Relaxed structures from a DFT study of Al at the Σ11 (332)[1-10] symmetric tilt grain boundary in fcc Cu

They can include metastable forms and reference structures, such as a clean host or a free molecule. Learned potentials proposed many of the starting structures, and made any amorphous part.

A periodic cell (AlCu247), relaxed in r2SCAN with the first 40 atoms held:
248
Lattice="10.1135 0 0 5.0567 11.8591 0 0 0 24.1077" pbc="T T T"
Cu 1.264 0.145 0.593
Cu 3.793 0.145 0.593
Cu 6.321 0.145 0.593
Cu 8.849 0.145 0.593
Cu 2.528 2.314 0.646
Cu 5.057 2.314 0.646
Cu 7.585 2.314 0.646
Cu 10.113 2.314 0.646
Cu 3.793 4.415 1.07
Cu 6.321 4.415 1.07
Cu 8.849 4.415 1.07
Cu 11.377 4.415 1.07
Cu 5.057 6.715 1.414
Cu 7.585 6.715 1.414
Cu 10.113 6.715 1.414
Cu 12.641 6.715 1.414
Cu 6.321 8.959 1.498
Cu 8.849 8.959 1.498
Cu 11.377 8.959 1.498
Cu 13.906 8.959 1.498
Cu 3.793 3.03 22.609
Cu 6.321 3.03 22.609
Cu 8.849 3.03 22.609
Cu 11.377 3.03 22.609
Cu 2.528 0.786 22.694
Cu 5.057 0.786 22.694
Cu 7.585 0.786 22.694
Cu 10.113 0.786 22.694
Cu 6.321 10.344 23.037
Cu 8.849 10.344 23.037
Cu 11.377 10.344 23.037
Cu 13.906 10.344 23.037
Cu 3.793 6.074 23.515
Cu 6.321 6.074 23.515
Cu 8.849 6.074 23.515
Cu 11.377 6.074 23.515
Cu 5.057 8.244 23.462
Cu 7.585 8.244 23.462
Cu 10.113 8.244 23.462
Cu 12.641 8.244 23.462
Cu 5.057 10.945 2.361
Cu 7.586 10.947 2.364
Cu 10.114 10.947 2.365
Cu 12.642 10.947 2.364
Cu 1.265 1.304 2.699
Cu 3.793 1.304 2.701
Cu 6.322 1.304 2.7
Cu 8.85 1.304 2.698
Cu 2.529 3.447 2.984
Cu 5.057 3.448 2.985
Cu 7.585 3.448 2.984
Cu 10.114 3.448 2.981
Cu 3.793 5.649 3.293
Cu 6.321 5.65 3.293
Cu 8.85 5.65 3.294
Cu 11.378 5.65 3.294
Cu 5.058 7.883 3.574
Cu 7.587 7.885 3.574
Cu 10.114 7.885 3.576
Cu 12.641 7.884 3.575
Cu 6.321 9.935 4.183
Cu 8.849 9.939 4.187
Cu 11.377 9.938 4.187
Cu 13.905 9.934 4.183
Cu 2.527 0.227 4.62
Cu 5.056 0.228 4.622
Cu 7.585 0.227 4.62
Cu 10.112 0.223 4.612
Cu 1.263 2.407 4.919
Cu 3.792 2.408 4.923
Cu 6.321 2.408 4.923
Cu 8.849 2.408 4.918
Cu 2.53 4.591 5.205
Cu 5.057 4.592 5.208
Cu 7.584 4.592 5.205
Cu 10.114 4.59 5.205
Cu 3.793 6.786 5.51
Cu 6.322 6.786 5.511
Cu 8.85 6.784 5.513
Cu 11.378 6.784 5.513
Cu 5.057 8.894 6.019
Cu 7.587 8.896 6.022
Cu 10.114 8.897 6.024
Cu 12.64 8.896 6.023
Cu 6.321 10.998 6.537
Cu 8.849 11.004 6.544
Cu 11.377 11.004 6.545
Cu 13.905 10.998 6.538
Cu 2.533 1.338 6.848
Cu 7.582 1.338 6.848
Cu 10.114 1.33 6.837
Cu 5.058 1.341 6.851
Cu 3.797 3.528 7.134
Cu 6.32 3.528 7.134
Cu 8.846 3.53 7.129
Cu 11.386 3.529 7.129
Cu 2.535 5.711 7.431
Cu 5.058 5.712 7.43
Cu 7.583 5.71 7.431
Cu 10.115 5.71 7.431
Cu 3.794 7.86 7.857
Cu 6.322 7.86 7.857
Cu 8.851 7.856 7.859
Cu 11.379 7.856 7.859
Cu 5.057 9.902 8.484
Cu 7.588 9.9 8.487
Cu 10.113 9.901 8.488
Cu 12.639 9.9 8.488
Cu 1.274 0.268 8.764
Cu 3.798 0.278 8.768
Cu 6.319 0.278 8.768
Cu 8.843 0.268 8.764
Cu 2.544 2.486 9.079
Cu 5.059 2.486 9.073
Cu 7.575 2.486 9.078
Al 10.116 2.478 9.088
Cu 3.798 4.638 9.35
Cu 6.318 4.639 9.35
Cu 8.842 4.649 9.354
Cu 11.388 4.649 9.353
Cu 5.058 6.859 9.681
Cu 7.583 6.861 9.682
Cu 10.115 6.858 9.684
Cu 12.647 6.861 9.683
Cu 3.793 8.834 10.574
Cu 6.32 8.833 10.574
Cu 8.849 8.828 10.578
Cu 11.378 8.828 10.578
Cu 5.059 11.076 10.649
Cu 7.59 11.074 10.65
Cu 10.115 11.07 10.651
Cu 12.641 11.074 10.65
Cu 1.284 1.522 11.024
Cu 3.804 1.52 10.997
Cu 6.32 1.521 10.997
Cu 8.839 1.524 11.025
Cu 2.537 3.634 11.41
Cu 5.06 3.629 11.401
Cu 7.583 3.635 11.408
Cu 10.117 3.639 11.421
Cu 3.796 5.802 11.455
Cu 6.322 5.803 11.455
Cu 8.851 5.812 11.459
Cu 11.381 5.811 11.459
Cu 5.058 9.539 12.713
Cu 7.588 9.544 12.712
Cu 10.115 9.549 12.713
Cu 12.643 9.545 12.713
Cu 6.321 11.698 12.657
Cu 8.85 11.714 12.652
Cu 11.38 11.715 12.652
Cu 13.909 11.699 12.657
Cu 3.791 7.445 13.131
Cu 6.323 7.445 13.131
Cu 8.851 7.451 13.136
Cu 11.377 7.451 13.136
Cu 3.796 2.904 13.545
Cu 6.324 2.904 13.544
Cu 5.059 5.148 13.461
Cu 2.529 5.152 13.464
Cu 7.588 5.152 13.463
Cu 10.115 5.157 13.468
Cu 1.268 2.908 13.552
Cu 8.853 2.907 13.55
Cu 2.529 0.919 14.417
Cu 5.058 0.92 14.418
Cu 7.588 0.919 14.415
Cu 10.115 0.919 14.415
Cu 6.321 10.554 14.763
Cu 8.85 10.557 14.758
Cu 11.379 10.557 14.758
Cu 13.908 10.554 14.763
Cu 5.058 8.409 15.046
Cu 7.586 8.412 15.048
Cu 10.115 8.414 15.05
Cu 12.644 8.412 15.048
Cu 3.794 6.209 15.352
Cu 6.322 6.209 15.352
Cu 8.849 6.211 15.355
Cu 11.379 6.211 15.356
Cu 2.532 3.979 15.628
Cu 5.06 3.978 15.627
Cu 7.587 3.979 15.627
Cu 10.116 3.981 15.63
Cu 1.266 1.928 16.239
Cu 3.794 1.927 16.24
Cu 6.324 1.927 16.239
Cu 8.852 1.928 16.239
Cu 5.059 11.637 16.672
Cu 7.587 11.636 16.672
Cu 10.115 11.636 16.671
Cu 12.644 11.636 16.671
Cu 6.323 9.453 16.98
Cu 8.851 9.454 16.979
Cu 11.381 9.454 16.979
Cu 13.91 9.453 16.98
Cu 5.058 7.269 17.268
Cu 7.586 7.269 17.269
Cu 10.115 7.269 17.27
Cu 12.644 7.269 17.269
Cu 3.796 5.075 17.574
Cu 6.324 5.075 17.574
Cu 8.852 5.075 17.574
Cu 11.381 5.075 17.574
Cu 2.529 2.966 18.081
Cu 5.058 2.966 18.081
Cu 7.587 2.966 18.081
Cu 10.114 2.966 18.082
Cu 1.264 0.857 18.59
Cu 3.792 0.856 18.59
Cu 6.32 0.856 18.59
Cu 8.849 0.856 18.589
Cu 5.058 10.522 18.899
Cu 7.586 10.522 18.899
Cu 10.114 10.522 18.899
Cu 12.643 10.522 18.899
Cu 3.792 8.338 19.191
Cu 6.32 8.338 19.192
Cu 8.848 8.338 19.191
Cu 11.377 8.338 19.191
Cu 5.057 6.157 19.495
Cu 7.585 6.157 19.495
Cu 10.114 6.157 19.495
Cu 12.642 6.157 19.495
Cu 3.793 4.005 19.922
Cu 6.321 4.005 19.922
Cu 8.85 4.005 19.923
Cu 11.378 4.005 19.923
Cu 2.528 1.954 20.531
Cu 5.057 1.953 20.531
Cu 7.585 1.953 20.531
Cu 10.113 1.953 20.531
Cu 6.322 11.581 20.812
Cu 8.851 11.581 20.812
Cu 11.379 11.581 20.811
Cu 13.907 11.581 20.811
Cu 5.057 9.38 21.123
Cu 7.585 9.379 21.123
Cu 10.114 9.38 21.123
Cu 12.642 9.38 21.123
Cu 3.794 7.236 21.412
Cu 6.322 7.236 21.412
Cu 8.851 7.236 21.412
Cu 11.379 7.236 21.412
Cu 2.529 5.016 21.745
Cu 5.057 5.016 21.745
Cu 7.586 5.016 21.745
Cu 10.114 5.016 21.745

A periodic cell (AlCu247), relaxed in r2SCAN with the first 40 atoms held:
248
Lattice="10.1135 0 0 5.0567 11.8591 0 0 0 24.1077" pbc="T T T"
Cu 1.264 0.145 0.593
Cu 3.793 0.145 0.593
Cu 6.321 0.145 0.593
Cu 8.849 0.145 0.593
Cu 2.528 2.314 0.646
Cu 5.057 2.314 0.646
Cu 7.585 2.314 0.646
Cu 10.113 2.314 0.646
Cu 3.793 4.415 1.07
Cu 6.321 4.415 1.07
Cu 8.849 4.415 1.07
Cu 11.377 4.415 1.07
Cu 5.057 6.715 1.414
Cu 7.585 6.715 1.414
Cu 10.113 6.715 1.414
Cu 12.641 6.715 1.414
Cu 6.321 8.959 1.498
Cu 8.849 8.959 1.498
Cu 11.377 8.959 1.498
Cu 13.906 8.959 1.498
Cu 3.793 3.03 22.609
Cu 6.321 3.03 22.609
Cu 8.849 3.03 22.609
Cu 11.377 3.03 22.609
Cu 2.528 0.786 22.694
Cu 5.057 0.786 22.694
Cu 7.585 0.786 22.694
Cu 10.113 0.786 22.694
Cu 6.321 10.344 23.037
Cu 8.849 10.344 23.037
Cu 11.377 10.344 23.037
Cu 13.906 10.344 23.037
Cu 3.793 6.074 23.515
Cu 6.321 6.074 23.515
Cu 8.849 6.074 23.515
Cu 11.377 6.074 23.515
Cu 5.057 8.244 23.462
Cu 7.585 8.244 23.462
Cu 10.113 8.244 23.462
Cu 12.641 8.244 23.462
Cu 5.057 10.946 2.36
Cu 7.586 10.946 2.361
Cu 10.114 10.947 2.362
Cu 12.642 10.946 2.361
Cu 1.266 1.304 2.697
Cu 3.794 1.306 2.698
Cu 6.321 1.305 2.698
Cu 8.85 1.304 2.697
Cu 2.529 3.449 2.985
Cu 5.057 3.45 2.986
Cu 7.585 3.448 2.984
Cu 10.114 3.445 2.982
Cu 3.793 5.649 3.298
Cu 6.322 5.649 3.298
Cu 8.85 5.647 3.293
Cu 11.378 5.647 3.294
Cu 5.058 7.88 3.579
Cu 7.585 7.88 3.576
Cu 10.115 7.881 3.574
Cu 12.644 7.88 3.577
Cu 6.319 9.935 4.179
Cu 8.849 9.934 4.18
Cu 11.378 9.933 4.18
Cu 13.907 9.934 4.179
Cu 2.529 0.225 4.614
Cu 5.056 0.224 4.616
Cu 7.583 0.224 4.615
Cu 10.113 0.225 4.612
Cu 1.264 2.405 4.919
Cu 3.792 2.407 4.92
Cu 6.32 2.407 4.921
Cu 8.848 2.405 4.919
Cu 2.528 4.588 5.211
Cu 5.057 4.59 5.214
Cu 7.587 4.588 5.21
Cu 10.114 4.585 5.205
Cu 3.795 6.782 5.521
Cu 6.322 6.782 5.521
Cu 8.849 6.781 5.51
Cu 11.38 6.781 5.511
Cu 5.057 8.896 6.022
Cu 7.58 8.896 6.016
Cu 10.114 8.893 6.014
Cu 12.647 8.895 6.016
Cu 6.32 11.003 6.532
Cu 8.849 10.997 6.536
Cu 11.377 10.998 6.537
Cu 13.906 11.003 6.532
Cu 2.531 1.335 6.842
Cu 5.058 1.334 6.843
Cu 7.585 1.335 6.843
Cu 10.114 1.335 6.839
Cu 3.796 3.519 7.137
Cu 6.323 3.519 7.137
Cu 8.852 3.517 7.134
Cu 11.38 3.517 7.133
Cu 2.534 5.698 7.439
Cu 5.059 5.7 7.445
Cu 7.584 5.698 7.438
Cu 10.116 5.7 7.429
Cu 8.842 7.856 7.845
Cu 11.39 7.856 7.846
Cu 3.798 7.856 7.864
Cu 6.319 7.856 7.863
Cu 5.056 9.908 8.477
Cu 7.579 9.907 8.477
Cu 10.113 9.899 8.484
Cu 12.647 9.908 8.476
Cu 1.265 0.277 8.754
Cu 3.794 0.273 8.756
Cu 6.322 0.273 8.757
Cu 8.851 0.278 8.754
Cu 2.535 2.472 9.068
Cu 5.06 2.474 9.07
Cu 7.585 2.472 9.069
Cu 10.117 2.474 9.066
Cu 3.797 4.617 9.361
Cu 6.321 4.618 9.361
Cu 8.846 4.61 9.36
Cu 11.385 4.609 9.36
Cu 5.058 6.843 9.691
Cu 7.579 6.849 9.694
Cu 12.651 6.848 9.696
Al 10.116 6.861 9.701
Cu 3.797 8.835 10.564
Cu 6.315 8.835 10.565
Cu 8.836 8.854 10.578
Cu 11.39 8.856 10.577
Cu 5.059 11.077 10.642
Cu 7.583 11.082 10.643
Cu 10.115 11.083 10.646
Cu 12.649 11.083 10.643
Cu 1.27 1.514 10.982
Cu 3.8 1.511 10.985
Cu 6.326 1.511 10.985
Cu 8.856 1.514 10.983
Cu 2.538 3.604 11.414
Cu 5.06 3.608 11.415
Cu 7.582 3.605 11.414
Cu 10.117 3.605 11.418
Cu 3.799 5.778 11.465
Cu 6.319 5.779 11.464
Cu 8.838 5.764 11.475
Cu 11.39 5.762 11.476
Cu 6.32 11.719 12.649
Cu 8.848 11.716 12.65
Cu 11.381 11.715 12.65
Cu 13.909 11.719 12.65
Cu 5.058 9.549 12.707
Cu 7.582 9.551 12.71
Cu 10.115 9.553 12.712
Cu 12.648 9.551 12.71
Cu 3.793 7.445 13.121
Cu 6.323 7.445 13.12
Cu 8.85 7.445 13.123
Cu 11.379 7.446 13.122
Cu 2.535 5.143 13.478
Cu 5.058 5.145 13.472
Cu 7.581 5.143 13.478
Cu 10.114 5.144 13.479
Cu 1.268 2.904 13.559
Cu 3.796 2.902 13.561
Cu 6.323 2.902 13.561
Cu 8.851 2.904 13.558
Cu 2.53 0.915 14.42
Cu 5.058 0.913 14.419
Cu 7.587 0.915 14.42
Cu 10.115 0.918 14.42
Cu 6.321 10.557 14.755
Cu 8.85 10.555 14.756
Cu 11.379 10.555 14.756
Cu 13.908 10.557 14.755
Cu 5.058 8.41 15.038
Cu 7.586 8.411 15.04
Cu 10.115 8.41 15.041
Cu 12.643 8.41 15.041
Cu 3.793 6.212 15.355
Cu 6.32 6.212 15.355
Cu 8.849 6.212 15.355
Cu 11.378 6.212 15.355
Cu 2.53 3.979 15.64
Cu 5.058 3.981 15.637
Cu 7.587 3.98 15.639
Cu 10.115 3.978 15.64
Cu 1.266 1.926 16.243
Cu 3.795 1.926 16.241
Cu 6.322 1.926 16.241
Cu 8.851 1.926 16.243
Cu 5.059 11.634 16.671
Cu 7.588 11.634 16.671
Cu 10.116 11.633 16.671
Cu 12.644 11.634 16.672
Cu 6.324 9.453 16.974
Cu 8.852 9.452 16.976
Cu 11.381 9.452 16.976
Cu 13.909 9.452 16.974
Cu 5.057 7.271 17.268
Cu 7.586 7.271 17.268
Cu 10.114 7.27 17.268
Cu 12.643 7.271 17.268
Cu 3.794 5.078 17.578
Cu 6.322 5.078 17.577
Cu 8.851 5.078 17.577
Cu 11.379 5.078 17.578
Cu 2.529 2.966 18.083
Cu 5.057 2.966 18.083
Cu 7.586 2.966 18.083
Cu 10.114 2.966 18.084
Cu 1.264 0.855 18.591
Cu 3.793 0.856 18.59
Cu 6.321 0.856 18.589
Cu 8.849 0.856 18.59
Cu 5.058 10.521 18.897
Cu 7.586 10.521 18.898
Cu 10.114 10.521 18.898
Cu 12.643 10.521 18.898
Cu 3.791 8.339 19.19
Cu 6.32 8.339 19.19
Cu 8.848 8.338 19.19
Cu 11.377 8.338 19.19
Cu 5.056 6.158 19.496
Cu 7.584 6.158 19.496
Cu 10.113 6.158 19.497
Cu 12.641 6.158 19.496
Cu 3.792 4.006 19.924
Cu 6.321 4.006 19.924
Cu 8.849 4.006 19.924
Cu 11.378 4.006 19.924
Cu 2.528 1.953 20.531
Cu 5.057 1.953 20.531
Cu 7.585 1.953 20.531
Cu 10.113 1.953 20.531
Cu 6.322 11.58 20.811
Cu 8.85 11.581 20.812
Cu 11.379 11.58 20.811
Cu 13.907 11.58 20.811
Cu 5.057 9.38 21.123
Cu 7.585 9.38 21.123
Cu 10.114 9.38 21.123
Cu 12.642 9.38 21.123
Cu 3.793 7.237 21.412
Cu 6.322 7.236 21.412
Cu 8.85 7.236 21.412
Cu 11.378 7.237 21.412
Cu 2.529 5.016 21.746
Cu 5.057 5.016 21.746
Cu 7.585 5.016 21.746
Cu 10.114 5.016 21.746

A periodic cell (AlCu247), relaxed in r2SCAN with the first 40 atoms held:
248
Lattice="10.1135 0 0 5.0567 11.8591 0 0 0 24.1077" pbc="T T T"
Cu 1.264 0.145 0.593
Cu 3.793 0.145 0.593
Cu 6.321 0.145 0.593
Cu 8.849 0.145 0.593
Cu 2.528 2.314 0.646
Cu 5.057 2.314 0.646
Cu 7.585 2.314 0.646
Cu 10.113 2.314 0.646
Cu 3.793 4.415 1.07
Cu 6.321 4.415 1.07
Cu 8.849 4.415 1.07
Cu 11.377 4.415 1.07
Cu 5.057 6.715 1.414
Cu 7.585 6.715 1.414
Cu 10.113 6.715 1.414
Cu 12.641 6.715 1.414
Cu 6.321 8.959 1.498
Cu 8.849 8.959 1.498
Cu 11.377 8.959 1.498
Cu 13.906 8.959 1.498
Cu 3.793 3.03 22.609
Cu 6.321 3.03 22.609
Cu 8.849 3.03 22.609
Cu 11.377 3.03 22.609
Cu 2.528 0.786 22.694
Cu 5.057 0.786 22.694
Cu 7.585 0.786 22.694
Cu 10.113 0.786 22.694
Cu 6.321 10.344 23.037
Cu 8.849 10.344 23.037
Cu 11.377 10.344 23.037
Cu 13.906 10.344 23.037
Cu 3.793 6.074 23.515
Cu 6.321 6.074 23.515
Cu 8.849 6.074 23.515
Cu 11.377 6.074 23.515
Cu 5.057 8.244 23.462
Cu 7.585 8.244 23.462
Cu 10.113 8.244 23.462
Cu 12.641 8.244 23.462
Cu 5.056 10.946 2.361
Cu 7.586 10.946 2.361
Cu 10.114 10.946 2.362
Cu 12.642 10.946 2.362
Cu 1.264 1.301 2.699
Cu 3.793 1.302 2.7
Cu 6.321 1.302 2.7
Cu 8.849 1.302 2.699
Cu 2.528 3.443 2.981
Cu 5.057 3.445 2.985
Cu 7.585 3.445 2.985
Cu 10.113 3.443 2.981
Cu 3.793 5.646 3.293
Cu 6.321 5.646 3.294
Cu 8.85 5.646 3.292
Cu 11.378 5.645 3.291
Cu 5.058 7.88 3.575
Cu 7.586 7.88 3.574
Cu 10.114 7.881 3.572
Cu 12.643 7.881 3.573
Cu 6.32 9.934 4.177
Cu 8.849 9.934 4.179
Cu 11.377 9.934 4.181
Cu 13.905 9.934 4.179
Cu 2.528 0.22 4.618
Cu 5.056 0.221 4.62
Cu 7.584 0.221 4.62
Cu 10.112 0.22 4.618
Cu 1.264 2.399 4.919
Cu 3.792 2.401 4.921
Cu 6.32 2.402 4.922
Cu 8.849 2.401 4.92
Cu 2.529 4.582 5.202
Cu 5.057 4.585 5.208
Cu 7.586 4.585 5.208
Cu 10.114 4.582 5.201
Cu 3.795 6.779 5.509
Cu 6.322 6.779 5.512
Cu 8.85 6.779 5.508
Cu 11.379 6.779 5.505
Cu 5.058 8.895 6.012
Cu 7.585 8.895 6.011
Cu 10.114 8.893 6.014
Cu 12.643 8.893 6.014
Cu 6.321 10.996 6.539
Cu 8.85 10.995 6.541
Cu 11.377 10.995 6.544
Cu 13.904 10.995 6.542
Cu 2.53 1.33 6.846
Cu 5.058 1.332 6.848
Cu 7.586 1.331 6.848
Cu 10.114 1.329 6.846
Cu 3.795 3.515 7.133
Cu 6.324 3.517 7.135
Cu 8.853 3.515 7.132
Cu 11.38 3.514 7.129
Cu 2.531 5.694 7.419
Cu 5.06 5.698 7.433
Cu 7.587 5.698 7.432
Cu 10.115 5.694 7.418
Cu 11.38 7.849 7.838
Cu 3.8 7.854 7.841
Cu 6.322 7.855 7.845
Cu 8.846 7.853 7.84
Cu 5.057 9.895 8.486
Cu 7.585 9.895 8.486
Cu 10.115 9.886 8.492
Cu 12.64 9.887 8.492
Cu 1.265 0.269 8.76
Cu 3.795 0.269 8.762
Cu 6.322 0.268 8.764
Cu 8.848 0.269 8.762
Cu 2.532 2.475 9.067
Cu 5.06 2.476 9.069
Cu 7.588 2.476 9.069
Cu 10.116 2.475 9.067
Cu 3.798 4.622 9.35
Cu 8.847 4.622 9.349
Cu 11.379 4.623 9.347
Cu 6.322 4.623 9.355
Cu 10.104 6.849 9.652
Cu 12.655 6.848 9.652
Cu 5.064 6.853 9.669
Cu 7.58 6.853 9.669
Cu 3.796 8.82 10.578
Cu 6.321 8.824 10.579
Cu 8.845 8.821 10.578
Cu 11.377 8.791 10.606
Cu 5.057 11.07 10.647
Cu 7.587 11.07 10.647
Cu 10.117 11.06 10.649
Cu 12.641 11.06 10.65
Cu 1.27 1.515 10.982
Cu 3.802 1.513 10.981
Cu 6.327 1.512 10.982
Cu 8.852 1.513 10.982
Cu 2.536 3.617 11.407
Cu 5.064 3.615 11.409
Cu 7.584 3.615 11.41
Cu 10.112 3.617 11.407
Cu 8.83 5.798 11.449
Cu 3.816 5.796 11.451
Cu 6.323 5.797 11.452
Al 11.38 5.835 11.467
Cu 6.321 11.723 12.65
Cu 8.848 11.725 12.65
Cu 5.058 9.554 12.712
Cu 7.585 9.554 12.712
Cu 10.111 9.563 12.721
Cu 12.646 9.563 12.722
Cu 11.378 11.725 12.651
Cu 13.909 11.725 12.65
Cu 3.786 7.453 13.124
Cu 6.321 7.45 13.12
Cu 8.855 7.453 13.125
Cu 11.377 7.476 13.179
Cu 2.538 5.157 13.475
Cu 5.062 5.15 13.465
Cu 7.582 5.15 13.465
Cu 10.106 5.159 13.474
Cu 1.266 2.914 13.556
Cu 3.796 2.908 13.552
Cu 6.323 2.903 13.555
Cu 8.85 2.909 13.552
Cu 2.528 0.926 14.419
Cu 5.056 0.92 14.421
Cu 7.587 0.92 14.421
Cu 10.116 0.926 14.419
Cu 6.321 10.565 14.757
Cu 8.845 10.566 14.759
Cu 11.377 10.561 14.761
Cu 13.91 10.566 14.76
Cu 5.059 8.417 15.041
Cu 7.583 8.417 15.041
Cu 10.104 8.424 15.065
Cu 12.651 8.424 15.065
Cu 3.794 6.218 15.357
Cu 6.32 6.216 15.352
Cu 8.846 6.218 15.356
Cu 11.377 6.214 15.373
Cu 2.529 3.984 15.635
Cu 5.057 3.985 15.631
Cu 7.586 3.985 15.63
Cu 10.115 3.985 15.634
Cu 1.265 1.932 16.244
Cu 3.794 1.933 16.242
Cu 6.322 1.933 16.241
Cu 8.85 1.933 16.241
Cu 5.059 11.643 16.674
Cu 7.586 11.642 16.673
Cu 10.114 11.64 16.673
Cu 12.643 11.64 16.674
Cu 6.323 9.46 16.976
Cu 8.847 9.461 16.982
Cu 11.379 9.459 16.985
Cu 13.912 9.461 16.982
Cu 5.057 7.276 17.269
Cu 7.584 7.276 17.268
Cu 10.112 7.274 17.276
Cu 12.643 7.274 17.277
Cu 3.793 5.081 17.576
Cu 6.322 5.081 17.574
Cu 8.851 5.081 17.575
Cu 11.379 5.078 17.584
Cu 2.529 2.97 18.084
Cu 5.057 2.971 18.082
Cu 7.585 2.971 18.081
Cu 10.113 2.97 18.083
Cu 1.264 0.86 18.593
Cu 3.792 0.86 18.591
Cu 6.32 0.861 18.591
Cu 8.848 0.86 18.591
Cu 5.058 10.526 18.9
Cu 7.585 10.527 18.901
Cu 10.114 10.526 18.901
Cu 12.643 10.526 18.901
Cu 3.792 8.342 19.193
Cu 6.32 8.343 19.19
Cu 8.848 8.342 19.193
Cu 11.376 8.342 19.195
Cu 5.056 6.161 19.495
Cu 7.585 6.16 19.495
Cu 10.113 6.159 19.499
Cu 12.641 6.159 19.5
Cu 3.792 4.008 19.924
Cu 6.32 4.009 19.923
Cu 8.849 4.008 19.923
Cu 11.377 4.006 19.926
Cu 2.529 1.956 20.532
Cu 5.057 1.956 20.532
Cu 7.585 1.956 20.532
Cu 10.113 1.956 20.532
Cu 6.322 11.582 20.813
Cu 8.85 11.583 20.812
Cu 11.379 11.583 20.812
Cu 13.907 11.583 20.812
Cu 5.057 9.381 21.124
Cu 7.585 9.382 21.124
Cu 10.113 9.382 21.125
Cu 12.642 9.382 21.125
Cu 3.793 7.238 21.413
Cu 6.321 7.237 21.411
Cu 8.849 7.237 21.413
Cu 11.378 7.237 21.414
Cu 2.529 5.016 21.747
Cu 5.057 5.017 21.745
Cu 7.585 5.017 21.745
Cu 10.113 5.016 21.747
